Relaxed structures: Fm-3m Mg2Si(110) on P212121 GeF2(011)

3 cells of Mg2Si(110) on 2 of GeF2(011), with [1-10] along [100]; the film is strained by −0.4% and −1.3% in the plane and +0.5% along its normal. The learned potential PET-MAD placed the film on the substrate, for up to three pairs of terminations. DFT then relaxed up to 6 Å on each side of the interface, with the rest of the substrate held and the rest of the film rigid, and the same atoms of each slab alone.

The interface (80 F, 40 Ge, 60 Mg and 30 Si atoms), relaxed in r2SCAN+rVV10:
210
Lattice="4.4102 0 0 0 18.8833 0 0 0 56" pbc="T T F"
F 0.352 3.98 6.605
Ge 1.313 5.535 6.569
F 0.352 13.422 6.605
Ge 1.313 14.977 6.569
F 1.909 8.499 6.776
F 1.909 17.94 6.776
F 0.213 1.136 7.101
F 0.213 10.577 7.101
Ge 3.218 2.316 7.466
F 4.376 6.393 7.492
Ge 3.218 11.757 7.466
F 4.376 15.834 7.492
Ge 1.007 8.966 8.226
Ge 1.007 18.407 8.226
F 2.07 5.08 8.377
F 2.07 14.521 8.377
F 2.417 0.841 8.639
F 2.417 10.283 8.639
F 4.08 2.845 9.058
F 4.08 12.287 9.058
F 2.612 7.481 9.353
F 2.612 16.923 9.353
Ge 3.391 5.87 9.597
Ge 3.391 15.311 9.597
Ge 1.103 2.68 10.707
Ge 1.103 12.122 10.707
F 0.314 1.006 10.984
F 0.314 10.448 10.984
F 1.893 5.616 11.146
F 1.893 15.058 11.146
F 0.178 7.766 11.497
F 0.178 17.207 11.497
F 4.232 3.471 11.77
Ge 3.283 9.053 11.808
F 4.232 12.912 11.77
Ge 3.283 18.495 11.808
F 2.027 2.182 12.846
Ge 1.078 6.041 12.808
F 2.027 11.623 12.846
Ge 1.078 15.482 12.808
F 2.383 7.328 13.119
F 2.383 16.77 13.119
F 4.098 0.055 13.464
F 4.098 9.497 13.464
F 2.517 4.692 13.594
F 2.517 14.134 13.594
Ge 3.332 3.003 13.885
Ge 3.332 12.445 13.885
Ge 1.127 9.347 15.018
Ge 1.127 18.788 15.018
F 0.312 7.657 15.309
F 0.312 17.099 15.309
F 1.893 2.853 15.439
F 1.893 12.295 15.439
F 0.178 5.021 15.784
F 0.178 14.463 15.784
F 4.232 0.726 16.057
Ge 3.283 6.309 16.095
F 4.232 10.168 16.057
Ge 3.283 15.751 16.095
Ge 1.078 3.296 17.095
F 2.027 8.879 17.133
Ge 1.078 12.738 17.095
F 2.027 18.32 17.133
F 2.383 4.584 17.406
F 2.383 14.025 17.406
F 4.098 6.752 17.751
F 4.098 16.194 17.751
F 2.517 1.948 17.882
F 2.517 11.39 17.882
Ge 3.332 0.259 18.172
Ge 3.332 9.7 18.172
Ge 1.127 6.602 19.305
Ge 1.127 16.044 19.305
F 0.312 4.913 19.596
F 0.312 14.354 19.596
F 1.893 0.109 19.726
F 1.893 9.55 19.726
F 0.178 2.277 20.072
F 0.178 11.719 20.072
F 4.232 7.424 20.344
F 4.232 16.865 20.344
Ge 3.283 3.565 20.383
Ge 3.283 13.006 20.383
Ge 1.078 0.552 21.382
F 2.027 6.135 21.42
Ge 1.078 9.994 21.382
F 2.027 15.576 21.42
F 2.376 11.264 21.649
F 2.404 1.788 21.708
F 4.138 3.984 21.996
F 2.562 8.672 22.061
F 4.232 13.281 22.061
F 2.527 18.041 22.076
Ge 3.338 16.436 22.393
Ge 3.285 7.008 22.453
Ge 1.439 3.798 23.459
F 2.291 13.193 23.792
F 0.176 18.205 23.929
F 0.47 2.227 24.009
F 1.759 7.239 24.026
Ge 4.015 13.662 23.999
F 2.124 16.458 24.2
F 4.347 11.682 24.428
F 0.41 4.816 24.557
F 3.974 9.2 24.809
F 2.699 3.19 25.216
Ge 0.559 16.943 25.163
Ge 3.175 10.608 25.484
Ge 3.697 1.676 25.56
Ge 0.842 6.85 25.598
F 2.456 5.875 26.068
F 1.37 18.343 26.188
F 1.604 8.482 26.544
F 0.495 2.68 26.631
F 1.02 12.894 26.812
Ge 2.714 13.925 26.934
F 0.12 10.495 27.557
Ge 2.916 5.09 27.853
F 0.706 16.59 27.967
Mg 0.984 18.462 28.124
Mg 0.795 8.83 28.306
Mg 0.904 2.645 28.553
Mg 0.645 12.077 28.588
Si 3.119 0.98 28.952
Si 3.011 7.235 29.053
Si 2.922 13.665 29.231
Mg 0.703 15.258 29.249
Mg 0.771 5.819 29.344
Mg 3.036 2.482 31.127
Si 0.737 10.425 31.074
Mg 2.999 18.315 31.099
Mg 2.954 8.838 31.171
Si 0.82 4.078 31.297
Mg 2.926 11.947 31.267
Mg 3.011 5.657 31.397
Si 0.789 16.721 31.425
Mg 2.982 15.236 31.475
Mg 0.767 8.885 33.444
Si 2.999 0.985 33.535
Mg 0.798 2.551 33.508
Mg 0.789 5.707 33.544
Si 2.981 7.315 33.541
Mg 0.762 11.961 33.465
Mg 0.792 18.306 33.528
Si 2.976 13.526 33.559
Mg 0.777 15.123 33.6
Mg 2.986 2.553 35.783
Si 0.781 4.131 35.783
Mg 2.986 5.71 35.784
Mg 2.986 8.847 35.783
Si 0.781 10.426 35.783
Mg 2.986 12.004 35.784
Mg 2.986 15.142 35.783
Si 0.781 16.72 35.783
Mg 2.986 18.298 35.784
Si 2.986 0.984 38.03
Mg 0.78 2.562 38.031
Mg 0.781 5.7 38.03
Si 2.986 7.279 38.03
Mg 0.78 8.857 38.031
Mg 0.781 11.995 38.03
Si 2.986 13.573 38.03
Mg 0.78 15.151 38.031
Mg 0.781 18.289 38.03
Mg 2.986 2.553 40.277
Si 0.781 4.131 40.278
Mg 2.986 5.71 40.278
Mg 2.986 8.847 40.277
Si 0.781 10.426 40.278
Mg 2.986 12.004 40.278
Mg 2.986 15.142 40.277
Si 0.781 16.72 40.278
Mg 2.986 18.298 40.278
Si 2.986 0.984 42.525
Mg 0.78 2.562 42.525
Mg 0.781 5.7 42.524
Si 2.986 7.279 42.525
Mg 0.78 8.857 42.525
Mg 0.781 11.995 42.524
Si 2.986 13.573 42.525
Mg 0.78 15.151 42.525
Mg 0.781 18.289 42.524
Mg 2.986 2.553 44.772
Si 0.781 4.131 44.772
Mg 2.986 5.71 44.772
Mg 2.986 8.847 44.772
Si 0.781 10.426 44.772
Mg 2.986 12.004 44.772
Mg 2.986 15.142 44.772
Si 0.781 16.72 44.772
Mg 2.986 18.298 44.772
Mg 0.782 2.59 47.033
Mg 0.783 5.674 47.032
Mg 0.782 8.884 47.033
Mg 0.783 11.969 47.032
Mg 0.782 15.178 47.033
Mg 0.783 18.263 47.032
Si 2.987 0.985 47.053
Si 2.987 7.279 47.053
Si 2.987 13.574 47.053
Mg 2.985 2.672 49.171
Mg 2.985 5.585 49.166
Mg 2.985 8.966 49.171
Mg 2.985 11.879 49.166
Mg 2.985 15.261 49.171
Mg 2.985 18.174 49.166
Si 0.779 4.131 49.285
Si 0.779 10.426 49.285
Si 0.779 16.72 49.285

The strained slab of Fm-3m Mg2Si(110) alone (60 Mg and 30 Si atoms), relaxed in r2SCAN+rVV10:
90
Lattice="4.4102 0 0 0 18.8833 0 0 0 33.6" pbc="T T F"
Si 2.984 1.043 6.681
Si 2.982 7.336 6.682
Si 2.985 13.631 6.682
Mg 0.777 2.494 6.801
Mg 0.777 5.878 6.795
Mg 0.779 8.788 6.801
Mg 0.781 12.174 6.796
Mg 0.779 15.083 6.802
Mg 0.778 18.467 6.795
Mg 2.983 2.582 8.936
Si 0.777 4.189 8.91
Mg 2.983 5.797 8.934
Mg 2.983 8.877 8.937
Si 0.777 10.483 8.91
Mg 2.982 12.092 8.934
Mg 2.984 15.172 8.937
Si 0.778 16.777 8.91
Mg 2.983 18.386 8.932
Si 2.982 1.042 11.212
Mg 0.777 2.61 11.181
Mg 0.776 5.766 11.18
Si 2.982 7.336 11.212
Mg 0.777 8.904 11.181
Mg 0.776 12.06 11.18
Si 2.981 13.63 11.213
Mg 0.778 15.198 11.182
Mg 0.777 18.355 11.18
Mg 2.981 2.611 13.417
Si 0.775 4.189 13.418
Mg 2.98 5.767 13.418
Mg 2.981 8.905 13.417
Si 0.775 10.483 13.418
Mg 2.98 12.061 13.418
Mg 2.981 15.199 13.417
Si 0.775 16.778 13.418
Mg 2.98 18.356 13.418
Si 2.98 1.042 15.665
Mg 0.774 2.62 15.665
Mg 0.775 5.758 15.664
Si 2.98 7.336 15.665
Mg 0.774 8.914 15.665
Mg 0.775 12.052 15.664
Si 2.98 13.631 15.665
Mg 0.774 15.209 15.665
Mg 0.775 18.347 15.664
Mg 2.981 2.611 17.911
Si 0.775 4.189 17.912
Mg 2.98 5.767 17.912
Mg 2.981 8.905 17.911
Si 0.775 10.483 17.912
Mg 2.98 12.061 17.912
Mg 2.981 15.199 17.911
Si 0.775 16.778 17.912
Mg 2.98 18.356 17.912
Si 2.98 1.042 20.159
Mg 0.774 2.62 20.159
Mg 0.775 5.758 20.159
Si 2.98 7.336 20.159
Mg 0.774 8.914 20.159
Mg 0.775 12.052 20.159
Si 2.98 13.631 20.159
Mg 0.774 15.209 20.159
Mg 0.775 18.347 20.159
Mg 2.981 2.611 22.406
Si 0.775 4.189 22.406
Mg 2.98 5.767 22.406
Mg 2.981 8.905 22.406
Si 0.775 10.483 22.406
Mg 2.98 12.061 22.406
Mg 2.981 15.199 22.406
Si 0.775 16.778 22.406
Mg 2.98 18.356 22.406
Si 2.982 1.042 24.687
Mg 0.776 2.647 24.668
Mg 0.777 5.732 24.666
Si 2.982 7.337 24.687
Mg 0.776 8.942 24.668
Mg 0.777 12.026 24.666
Si 2.982 13.631 24.687
Mg 0.776 15.236 24.668
Mg 0.777 18.321 24.666
Mg 2.979 2.729 26.805
Mg 2.979 5.642 26.8
Mg 2.979 9.024 26.805
Mg 2.979 11.937 26.8
Mg 2.979 15.318 26.805
Mg 2.979 18.231 26.8
Si 0.773 4.189 26.919
Si 0.773 10.483 26.919
Si 0.773 16.777 26.919
